Relaxed structures from a DFT study of interstitial O near the interface of SiO2 on Si3N4

They can include metastable forms and reference structures, such as a clean host or a free molecule. Learned potentials proposed many of the starting structures, and made any amorphous part.

A periodic cell (H11N81O76Si97, charge -2), relaxed in r2SCAN:
265
Lattice="11.3 0 0 0 11.3 0 0.0291 0.0511 25.4063" pbc="T T T"
O 6.336 10.164 0.103
Si 6.899 8.642 0.235
O 9.044 5.932 0.342
N 1.839 6.51 0.327
Si 3.248 9.756 0.282
O 10.519 10.623 0.31
N 10.751 7.897 0.391
Si 9.667 2.288 0.674
O 5.014 5.945 0.766
N 4.215 8.392 0.789
N 1.702 9.305 0.84
O 11.119 2.994 0.897
Si 1.179 2.053 1.049
N 3.812 11.181 1.035
Si 6.157 4.836 1.074
N 8.335 3.138 1.25
Si 5.542 10.941 1.248
Si 3.507 3.869 1.32
Si 10.041 6.664 1.398
N 6.297 1.073 1.573
O 2.588 2.572 1.64
N 5.12 3.549 1.697
N 9.291 0.908 1.806
N 6.66 7.989 1.811
Si 10.648 11.166 1.879
Si 7.801 1.639 2.043
N 11.251 5.56 1.96
Si 1.572 6.181 1.959
N 0.698 0.924 2.198
N 2.751 4.998 2.334
N 7.156 5.321 2.396
Si 5.065 8.436 2.369
Si 1.345 9.233 2.556
Si 5.548 2.189 2.696
Si 8.086 3.936 2.78
N 11.016 9.802 2.831
N 5.23 10.088 2.754
Si 3.785 11.066 2.845
N 9.19 7.196 2.854
H 10.303 9.085 2.93
Si 7.434 6.959 2.968
N 1.534 7.589 3.058
N 7.108 2.585 3.363
Si 11.024 4.677 3.42
H 3.657 6.902 3.429
N 2.415 10.239 3.464
N 4.318 1.316 3.577
N 0.913 3.47 3.71
N 9.557 3.882 3.671
N 4.451 7.478 3.654
Si 0.737 1.738 3.826
Si 2.415 4.28 3.864
H 9.746 1.871 4.162
N 10.517 1.287 4.45
Si 9.695 6.819 4.518
N 11.199 6.068 4.587
N 6.856 7.396 4.573
N 2.45 5.706 4.739
Si 1.383 6.965 4.731
N 1.986 1.168 4.872
N 3.436 3.539 5.012
N 8.514 5.64 4.991
Si 3.55 1.875 5.097
H 7.505 2.591 5.119
Si 1.969 10.741 5.097
Si 5.279 7.17 5.151
Si 9.126 4.15 5.403
H 5.644 10.828 5.356
N 0.426 10.383 5.693
Si 10.369 0.277 5.77
N 9.288 7.81 5.85
N 8.128 2.909 5.862
Si 3.34 5.014 5.982
N 4.894 5.656 6.012
Si 7.811 6.825 5.962
N 1.856 7.743 6.23
N 3.2 10.187 6.153
N 8.989 10.688 6.19
H 10.977 5.058 6.387
N 5.041 8.272 6.461
Si 4.735 11.047 6.486
N 4.268 1.427 6.591
N 10.271 4.373 6.62
Si 3.364 8.589 6.791
Si 9.243 9.122 6.886
N 10.809 0.813 7.306
Si 7.511 2.55 7.402
N 2.276 5.197 7.37
Si 5.861 5.274 7.445
N 7.109 6.403 7.381
Si 0.396 10.591 7.415
N 6.885 1.014 7.46
Si 7.925 11.032 7.59
N 6.067 3.524 7.671
N 7.671 9.259 7.659
Si 1.844 6.829 7.766
Si 6.053 8.753 7.857
N 5.22 10.313 7.939
Si 4.789 2.366 8.022
N 10.698 9.284 7.971
Si 10.303 3.79 8.199
N 1.66 0.145 8.278
N 0.631 3.118 8.267
N 3.18 7.74 8.343
N 8.951 2.764 8.436
Si 0.523 1.458 8.469
Si 2.019 4.029 8.59
N 3.341 3.053 8.806
N 4.872 5.529 8.825
N 0.577 6.93 8.969
N 8.712 11.262 9.131
Si 0.062 8.539 9.338
Si 4.337 7.008 9.434
Si 5.158 11.131 9.418
N 5.634 8.125 9.523
N 4.897 1.482 9.556
Si 9.28 1.526 9.563
N 10.258 4.805 9.583
H 5.188 4.916 9.564
Si 2.294 10.902 9.753
N 10.95 1.27 9.982
H 9.341 4.918 9.989
N 1.406 9.479 9.958
O 3.799 10.48 10.045
N 1.736 4.781 10.142
Si 0.268 5.681 10.201
Si 3.486 2.218 10.334
N 6.377 10.543 10.435
Si 7.909 11.217 10.621
N 2.159 1.109 10.782
N 10.688 8.524 10.941
N 8.311 1.625 10.98
N 3.86 6.466 11.046
Si 5.887 8.997 10.961
Si 2.956 4.976 11.312
H 8.672 6.743 11.257
Si 0.483 0.904 11.411
Si 0.944 9.116 11.54
N 3.714 3.422 11.648
N 11.153 6.121 11.874
Si 9.874 7.335 11.854
O 7.09 8.645 12.035
N 4.527 9.013 12.089
N 8.627 10.779 12.194
N 0.787 10.632 12.301
Si 3.701 7.555 12.366
N 1.948 7.953 12.429
Si 8.961 1.179 12.473
N 10.659 1.61 12.633
O 2.256 5.349 12.763
Si 1.134 6.509 12.949
O 5.592 4.686 12.985
Si 7.425 9.927 13.018
N 6.035 11.005 13.122
Si 4.492 3.481 13.221
N 9.591 8.01 13.411
Si 4.574 10.152 13.383
O 3.179 10.986 13.546
O 5.335 2.183 13.634
H 10.196 8.808 13.584
O 7.969 1.618 13.716
Si 1.595 10.683 13.792
N 4.559 6.948 13.862
Si 6.446 1.103 14.006
Si 5.936 5.9 13.995
O 7.373 6.717 14.02
Si 0.046 1.866 14.143
O 1.141 3.05 14.178
O 0.861 0.545 14.626
O 3.554 3.703 14.592
O 0.844 6.761 14.551
Si 8.36 7.909 14.583
O 1.358 9.371 14.698
N 7.578 9.442 14.685
N 4.828 9.501 14.989
O 10.235 2.198 15.251
Si 4.471 7.876 15.313
Si 2.208 3.253 15.39
O 6.143 5.09 15.406
O 6.351 0.513 15.54
Si 1.466 7.962 15.466
Si 6.28 10.163 15.662
O 2.989 7.654 15.907
O 9.045 7.753 16.048
O 2.397 1.839 16.232
O 1.483 4.314 16.45
O 5.579 7.357 16.414
Si 10.23 1.964 16.836
O 10.44 5.733 16.849
Si 6.288 5.933 16.772
O 0.746 8.171 16.9
O 8.735 1.507 17.177
O 0.068 0.919 17.284
Si 9.258 6.748 17.284
O 6.201 9.926 17.287
Si 1.678 0.851 17.351
Si 0.184 4.631 17.409
O 7.782 6.054 17.406
O 1.952 10.525 17.454
O 10.575 3.318 17.623
O 5.421 5.116 17.826
Si 1.202 9.203 18.078
O 4.686 2.746 18.378
Si 7.963 1.768 18.559
O 7.273 3.235 18.589
Si 5.843 10.741 18.64
O 2.258 1.518 18.719
O 9.659 7.46 18.707
O 11.092 9.672 18.738
O 4.374 0.114 18.768
O 6.819 0.695 18.762
Si 5.79 3.872 18.766
O 0.605 5.112 18.884
Si 3.82 1.599 19.127
O 2.102 8.367 19.172
Si 9.982 8.818 19.554
O 9.057 1.494 19.708
O 8.572 9.573 19.767
O 6.042 9.828 19.972
O 5.748 4.555 20.225
O 3.86 6.536 20.199
Si 0.751 4.966 20.485
Si 2.53 7.452 20.463
O 3.916 2.083 20.667
O 1.851 3.796 20.694
O 1.339 6.427 20.928
Si 7.395 9.834 20.868
Si 4.854 5.592 21.094
O 10.616 8.731 21.058
Si 8.997 0.986 21.242
O 10.664 4.542 21.268
Si 3.136 3.231 21.5
O 7.701 11.315 21.51
O 10.282 0.066 21.57
O 2.916 8.449 21.69
O 8.982 2.403 22.031
O 3.983 4.535 21.971
O 5.819 6.524 21.967
O 7.309 8.695 22.009
Si 10.875 9.963 22.119
O 1.159 10.262 22.316
Si 10.062 3.552 22.454
O 2.668 2.453 22.807
Si 6.836 7.393 22.878
Si 2.224 9.206 22.936
O 11.312 2.686 22.97
O 8.125 6.481 23.254
O 10.165 9.503 23.483
Si 1.422 2.949 23.682
O 9.357 4.333 23.683
O 1.467 4.632 23.728
O 1.3 8.156 23.758
O 3.701 6.562 23.973
O 3.256 9.836 24.024
Si 8.363 5.376 24.436
N 6.136 7.796 24.377
Si 2.559 5.528 24.565
H 9.58 1.839 24.711
O 1.516 1.88 24.892
O 6.939 4.796 24.993
Si 4.72 7.19 25.119
Si 9.987 9.301 25.078
O 3.369 4.26 25.168
O 8.466 8.899 25.302
Si 1.106 8.021 25.361

A periodic cell (H11N81O76Si97, charge -1, net moment 1 μB), relaxed in r2SCAN:
265
Lattice="11.3 0 0 0 11.3 0 0.0291 0.0511 25.4063" pbc="T T T"
O 6.307 10.133 0.124
Si 6.873 8.613 0.239
N 1.795 6.461 0.33
Si 3.217 9.72 0.297
O 10.503 10.58 0.314
O 8.989 5.91 0.365
N 10.722 7.853 0.415
Si 9.635 2.247 0.678
O 4.993 5.918 0.782
N 4.189 8.357 0.807
O 11.089 2.941 0.914
N 1.674 9.258 0.858
Si 1.154 2.005 1.042
Si 6.126 4.797 1.078
N 3.78 11.14 1.064
N 8.309 3.097 1.276
Si 3.479 3.821 1.308
Si 5.513 10.908 1.265
Si 10.012 6.61 1.409
N 6.27 1.038 1.589
O 2.562 2.525 1.644
N 5.09 3.508 1.706
N 9.264 0.862 1.816
N 6.633 7.956 1.823
Si 10.621 11.118 1.879
N 11.205 5.495 1.988
Si 1.527 6.121 1.954
Si 7.776 1.594 2.059
N 0.675 0.874 2.202
N 2.716 4.95 2.32
N 7.114 5.277 2.422
Si 5.035 8.409 2.371
Si 1.308 9.177 2.562
Si 5.518 2.15 2.707
Si 8.043 3.888 2.795
N 10.986 9.758 2.843
N 5.21 10.052 2.78
N 9.158 7.104 2.895
Si 3.758 11.016 2.864
Si 7.402 6.918 2.955
H 10.271 9.045 2.955
N 1.482 7.528 3.067
N 7.074 2.541 3.391
Si 10.985 4.6 3.447
H 3.626 6.886 3.473
N 2.387 10.176 3.479
N 4.307 1.257 3.603
N 0.884 3.409 3.722
N 9.497 3.829 3.726
N 4.415 7.477 3.684
Si 0.712 1.678 3.827
Si 2.39 4.225 3.837
H 9.72 1.814 4.119
N 10.481 1.248 4.46
Si 9.666 6.704 4.538
N 11.169 5.976 4.628
N 6.837 7.369 4.578
N 2.423 5.644 4.726
Si 1.353 6.897 4.726
N 1.971 1.122 4.879
N 3.453 3.506 4.961
Si 3.535 1.845 5.095
N 8.443 5.538 5.099
Si 1.913 10.693 5.083
H 7.416 2.447 5.175
Si 5.254 7.195 5.162
Si 9.033 4.003 5.455
N 0.369 10.382 5.691
Si 10.327 0.277 5.808
N 8.062 2.692 5.934
Si 7.795 6.825 5.929
N 9.284 7.751 5.855
Si 3.32 4.952 5.956
N 4.868 5.657 6.018
H 5.615 10.714 5.998
N 1.868 7.658 6.215
N 3.1 10.104 6.188
N 8.959 10.65 6.276
H 10.849 4.982 6.394
N 5.09 8.274 6.543
N 4.204 1.491 6.639
N 10.166 4.284 6.661
Si 3.374 8.494 6.792
Si 4.428 11.074 6.774
Si 9.333 9.057 6.909
N 10.795 0.817 7.333
N 2.308 5.088 7.378
Si 5.788 5.228 7.434
N 7.003 6.52 7.397
Si 0.418 10.622 7.412
Si 7.436 2.451 7.514
N 6.028 3.502 7.6
Si 1.859 6.723 7.738
N 7.718 9.126 7.734
Si 7.992 10.865 7.732
N 6.796 0.814 7.832
Si 6.343 8.113 7.861
N 10.801 9.258 7.95
Si 4.64 2.494 8.115
N 1.671 0.181 8.259
N 0.558 3.124 8.294
Si 10.236 3.759 8.255
N 3.209 7.617 8.297
N 4.39 10.658 8.449
Si 0.531 1.459 8.5
N 8.889 2.692 8.479
Si 1.958 3.983 8.658
N 3.18 2.901 8.911
N 4.906 5.481 8.864
N 0.592 6.892 8.912
Si 5.66 0.331 9.176
N 8.84 11.152 9.192
Si 0.296 8.551 9.282
Si 2.817 10.735 9.295
Si 4.325 6.969 9.451
N 5.644 8.097 9.476
Si 9.332 1.462 9.591
N 10.219 4.82 9.605
H 5.245 4.886 9.615
N 5.129 1.828 9.662
N 1.794 9.418 9.815
N 10.98 1.261 9.996
H 9.352 4.871 10.119
N 1.735 4.816 10.163
Si 0.261 5.701 10.198
N 6.44 10.621 10.286
O 3.278 0.364 10.543
Si 3.47 2.123 10.518
Si 8.005 11.173 10.677
Si 5.865 9.118 10.848
N 10.938 8.71 10.859
N 8.335 1.586 10.969
N 3.867 6.505 11.039
H 8.817 7.098 11.009
Si 2.97 5 11.342
N 1.927 1.929 11.392
Si 1.197 9.287 11.422
Si 0.461 1.083 11.491
N 3.86 3.556 11.647
Si 9.998 7.579 11.74
N 11.173 6.27 11.815
O 7.038 8.746 11.95
N 4.475 9.16 11.921
N 0.923 10.783 12.187
Si 3.754 7.643 12.319
N 8.653 10.793 12.25
N 2.034 8.067 12.411
Si 8.941 1.221 12.507
N 10.588 1.697 12.666
O 2.24 5.443 12.756
Si 1.157 6.642 12.907
O 5.705 4.741 12.998
Si 7.399 9.962 13.013
N 6.046 11.081 13.049
Si 4.547 3.585 13.233
N 9.629 8.202 13.3
Si 4.573 10.251 13.304
H 10.194 9.026 13.49
O 3.223 11.112 13.539
O 7.938 1.689 13.707
O 5.318 2.245 13.665
Si 1.634 10.824 13.736
N 4.655 7.052 13.773
O 7.481 6.782 13.925
Si 6.426 1.159 13.993
Si 6.033 5.992 13.95
Si 0.033 1.989 14.147
O 1.095 3.197 14.224
O 0.803 6.908 14.486
Si 8.44 7.983 14.513
O 0.867 0.66 14.565
O 3.565 3.813 14.583
O 1.363 9.508 14.639
N 7.565 9.466 14.662
N 4.835 9.562 14.901
Si 4.481 7.943 15.242
O 10.209 2.26 15.258
Si 2.221 3.352 15.389
O 6.209 5.22 15.381
Si 1.46 8.093 15.4
O 6.349 0.537 15.507
Si 6.268 10.194 15.639
O 2.984 7.718 15.782
O 9.154 7.802 15.955
O 2.408 1.914 16.201
O 5.552 7.438 16.385
O 1.53 4.399 16.488
Si 10.241 2.019 16.839
O 10.461 5.778 16.835
Si 6.308 6.039 16.758
O 0.774 8.278 16.854
O 8.754 1.554 17.197
Si 9.305 6.831 17.234
Si 1.697 0.922 17.323
O 0.087 0.968 17.251
O 6.169 9.964 17.26
Si 0.205 4.687 17.418
O 7.802 6.206 17.376
O 1.98 10.595 17.448
O 10.608 3.366 17.628
O 5.478 5.174 17.803
Si 1.213 9.279 18.064
O 4.706 2.8 18.353
Si 7.973 1.8 18.574
O 7.29 3.271 18.616
Si 5.838 10.777 18.625
O 6.829 0.718 18.744
O 2.272 1.594 18.69
Si 5.809 3.924 18.749
O 9.701 7.545 18.653
O 11.107 9.753 18.734
O 4.379 0.167 18.761
O 0.582 5.172 18.904
Si 3.832 1.658 19.103
O 2.08 8.405 19.163
Si 10 8.881 19.536
O 9.054 1.502 19.731
O 8.575 9.601 19.779
O 6.038 9.845 19.946
O 5.722 4.598 20.211
O 3.827 6.568 20.193
Si 0.726 5 20.499
Si 2.497 7.485 20.455
O 3.915 2.135 20.646
O 1.817 3.821 20.705
O 1.316 6.459 20.948
Si 7.378 9.847 20.862
O 10.628 8.765 21.043
Si 4.818 5.617 21.083
Si 8.966 0.997 21.263
O 10.643 4.564 21.291
Si 3.113 3.254 21.49
O 7.667 11.326 21.518
O 10.243 0.078 21.63
O 2.882 8.477 21.692
O 8.943 2.42 22.047
O 3.953 4.561 21.968
O 5.778 6.543 21.971
O 7.283 8.704 22.009
Si 10.847 9.968 22.139
O 1.123 10.277 22.38
Si 10.037 3.558 22.457
O 2.649 2.451 22.789
Si 6.809 7.397 22.87
O 11.278 2.671 22.973
Si 2.192 9.203 22.952
O 8.087 6.471 23.264
O 10.13 9.45 23.488
Si 1.398 2.922 23.665
O 9.344 4.33 23.706
O 1.44 4.605 23.736
O 1.279 8.134 23.77
O 3.673 6.541 23.99
O 3.232 9.812 24.049
Si 8.328 5.36 24.436
N 6.111 7.776 24.387
Si 2.536 5.494 24.563
H 9.537 1.807 24.714
O 1.494 1.856 24.884
O 6.914 4.76 25.008
Si 4.699 7.16 25.125
Si 9.963 9.258 25.081
O 3.356 4.228 25.162
O 8.444 8.872 25.34
Si 1.076 7.979 25.365

A periodic cell (H11N81O76Si97, charge -1, net moment 1 μB), relaxed in r2SCAN:
265
Lattice="11.3 0 0 0 11.3 0 0.0291 0.0511 25.4063" pbc="T T T"
O 6.308 10.107 0.116
Si 6.88 8.589 0.23
N 1.79 6.439 0.324
Si 3.223 9.69 0.302
O 10.518 10.559 0.317
O 8.997 5.893 0.36
N 10.723 7.836 0.413
Si 9.642 2.22 0.681
O 5.007 5.888 0.769
N 4.195 8.323 0.795
O 11.097 2.918 0.906
N 1.683 9.227 0.871
Si 1.166 1.986 1.039
Si 6.139 4.767 1.077
N 3.788 11.106 1.069
N 8.318 3.071 1.283
Si 3.486 3.81 1.321
Si 5.523 10.877 1.267
Si 10.017 6.591 1.41
N 6.283 1.007 1.59
O 2.568 2.511 1.645
N 5.099 3.479 1.701
N 9.276 0.836 1.819
N 6.643 7.922 1.806
Si 10.638 11.095 1.884
N 11.207 5.476 1.987
Si 1.53 6.101 1.952
Si 7.786 1.565 2.066
N 0.686 0.857 2.2
N 2.727 4.951 2.323
N 7.123 5.253 2.424
Si 5.043 8.366 2.357
Si 1.321 9.135 2.579
Si 5.524 2.119 2.706
Si 8.049 3.863 2.801
N 11 9.732 2.85
N 5.221 10.004 2.774
N 9.167 7.09 2.894
Si 3.77 10.964 2.866
Si 7.411 6.899 2.953
H 10.278 9.027 2.964
N 1.506 7.486 3.077
N 7.081 2.513 3.396
H 3.668 6.798 3.447
Si 10.995 4.591 3.456
N 2.393 10.141 3.496
N 4.33 1.189 3.59
N 0.9 3.407 3.723
N 9.5 3.825 3.737
N 4.418 7.437 3.666
Si 0.722 1.681 3.816
Si 2.422 4.228 3.848
H 9.738 1.848 4.117
N 10.486 1.261 4.453
Si 9.685 6.707 4.541
N 11.183 5.964 4.632
N 6.84 7.372 4.567
Si 1.4 6.838 4.742
N 3.545 3.461 4.835
N 2.466 5.581 4.817
N 1.972 1.111 4.863
Si 3.545 1.818 5.039
N 8.46 5.549 5.115
Si 5.252 7.168 5.149
Si 1.902 10.689 5.085
H 7.431 2.432 5.2
Si 9.036 4.007 5.462
N 0.352 10.407 5.702
Si 10.319 0.315 5.813
N 9.282 7.783 5.836
Si 7.798 6.842 5.919
N 8.079 2.686 5.953
N 4.911 5.647 5.994
Si 3.408 4.787 6.057
H 5.602 10.698 6.136
N 1.843 7.695 6.194
N 3.084 10.121 6.212
N 8.944 10.699 6.29
H 10.884 4.956 6.386
N 5.072 8.266 6.532
N 4.174 1.502 6.62
N 10.179 4.282 6.662
Si 3.358 8.494 6.766
Si 4.38 11.098 6.831
Si 9.305 9.09 6.887
N 10.797 0.847 7.346
N 2.212 5.165 7.384
Si 5.802 5.254 7.42
N 7.019 6.56 7.399
Si 0.395 10.637 7.416
Si 7.453 2.475 7.543
N 6.107 3.549 7.663
Si 1.805 6.774 7.72
N 7.701 9.164 7.734
Si 6.333 8.136 7.843
Si 7.983 10.898 7.754
N 6.79 0.851 7.879
Si 4.543 2.702 7.927
N 10.758 9.285 7.949
N 1.657 0.184 8.276
N 0.55 3.15 8.326
Si 10.229 3.782 8.26
N 3.164 7.665 8.295
Si 0.552 1.487 8.495
N 8.915 2.697 8.499
N 4.328 10.714 8.527
Si 1.899 4.095 8.656
N 3.181 3.101 8.906
N 4.921 5.548 8.855
N 0.532 6.909 8.914
Si 5.625 0.404 9.178
N 8.853 11.177 9.213
Si 0.211 8.55 9.279
Si 2.742 10.674 9.304
Si 4.299 7.019 9.426
N 5.618 8.155 9.464
Si 9.372 1.478 9.607
N 5.019 1.877 9.625
N 10.17 4.85 9.612
H 5.301 4.992 9.614
N 1.707 9.382 9.805
N 11.036 1.288 10.02
N 1.664 4.846 10.211
H 9.328 4.791 10.167
Si 0.198 5.739 10.214
N 6.414 10.697 10.3
Si 3.59 2.431 10.427
Si 7.996 11.219 10.683
O 3.042 0.12 10.775
Si 5.85 9.17 10.831
N 10.873 8.708 10.868
N 2.276 1.378 11.006
N 8.379 1.624 10.989
N 3.832 6.551 11.026
H 8.757 7.083 11.067
Si 2.906 5.092 11.356
Si 1.151 9.245 11.423
Si 0.556 0.966 11.456
N 3.755 3.624 11.7
N 11.129 6.286 11.849
Si 9.946 7.584 11.767
O 7.027 8.789 11.931
N 4.464 9.191 11.922
N 0.89 10.716 12.237
N 8.66 10.811 12.248
Si 3.738 7.677 12.317
N 2.007 8.07 12.424
Si 9.005 1.225 12.508
N 10.692 1.67 12.642
O 2.214 5.477 12.795
Si 1.116 6.661 12.935
O 5.685 4.784 12.964
Si 7.398 9.987 13.008
N 6.045 11.108 13.054
Si 4.548 3.626 13.252
N 9.614 8.232 13.323
Si 4.568 10.277 13.308
H 10.166 9.069 13.484
O 5.361 2.29 13.613
O 3.206 11.123 13.557
O 7.987 1.69 13.71
N 4.645 7.081 13.764
Si 1.631 10.776 13.773
Si 6.027 6.027 13.931
O 7.471 6.818 13.92
Si 6.454 1.189 13.979
Si 0.08 1.957 14.15
O 1.188 3.126 14.171
O 0.783 6.905 14.521
Si 8.427 8.014 14.531
O 0.864 0.612 14.604
O 3.596 3.825 14.613
O 1.389 9.475 14.684
N 7.558 9.498 14.662
N 4.828 9.581 14.903
O 10.26 2.29 15.246
Si 4.484 7.957 15.245
O 6.207 5.228 15.348
Si 2.245 3.333 15.395
Si 1.469 8.062 15.443
O 6.344 0.574 15.498
Si 6.261 10.228 15.634
O 2.999 7.692 15.803
O 9.134 7.819 15.973
O 2.428 1.901 16.208
O 5.57 7.442 16.369
O 1.503 4.375 16.457
Si 6.31 6.032 16.737
Si 10.248 2.026 16.831
O 10.461 5.784 16.827
O 0.786 8.252 16.892
O 8.76 1.552 17.17
Si 9.299 6.829 17.237
O 6.167 9.979 17.249
Si 1.703 0.915 17.334
O 0.095 0.98 17.252
Si 0.197 4.685 17.413
O 7.802 6.186 17.363
O 1.976 10.588 17.459
O 10.588 3.373 17.629
O 5.473 5.158 17.768
Si 1.218 9.273 18.089
O 4.707 2.793 18.34
Si 7.98 1.796 18.553
O 7.295 3.267 18.587
Si 5.842 10.779 18.624
O 6.833 0.72 18.729
O 2.276 1.591 18.697
Si 5.812 3.917 18.728
O 9.697 7.531 18.658
O 11.106 9.744 18.742
O 4.381 0.163 18.756
O 0.599 5.162 18.893
Si 3.839 1.655 19.103
O 2.094 8.411 19.184
Si 9.998 8.868 19.542
O 9.061 1.492 19.709
O 8.573 9.592 19.77
O 6.043 9.843 19.94
O 5.731 4.598 20.184
O 3.835 6.558 20.189
Si 0.741 4.988 20.493
Si 2.509 7.476 20.467
O 3.935 2.129 20.643
O 1.84 3.815 20.692
O 1.323 6.449 20.942
Si 7.383 9.839 20.86
O 10.623 8.748 21.046
Si 4.832 5.608 21.073
Si 8.977 0.988 21.245
O 10.659 4.546 21.279
Si 3.128 3.245 21.488
O 7.675 11.321 21.504
O 10.252 0.063 21.608
O 2.896 8.458 21.706
O 8.958 2.41 22.026
O 3.976 4.547 21.96
O 5.797 6.532 21.954
O 7.291 8.694 22.002
Si 10.852 9.957 22.137
O 1.131 10.26 22.366
Si 10.053 3.543 22.451
O 2.659 2.436 22.78
Si 6.822 7.381 22.864
O 11.291 2.652 22.962
Si 2.195 9.191 22.958
O 8.098 6.453 23.256
O 10.136 9.45 23.487
Si 1.409 2.904 23.663
O 9.357 4.316 23.695
O 1.451 4.586 23.722
O 1.276 8.126 23.772
O 3.677 6.514 23.983
O 3.231 9.8 24.053
Si 8.339 5.342 24.432
N 6.118 7.753 24.375
Si 2.538 5.473 24.565
H 9.537 1.787 24.715
O 1.507 1.838 24.879
O 6.93 4.733 25.003
Si 4.709 7.13 25.115
Si 9.969 9.243 25.08
O 3.351 4.208 25.172
O 8.447 8.858 25.321
Si 1.077 7.96 25.369
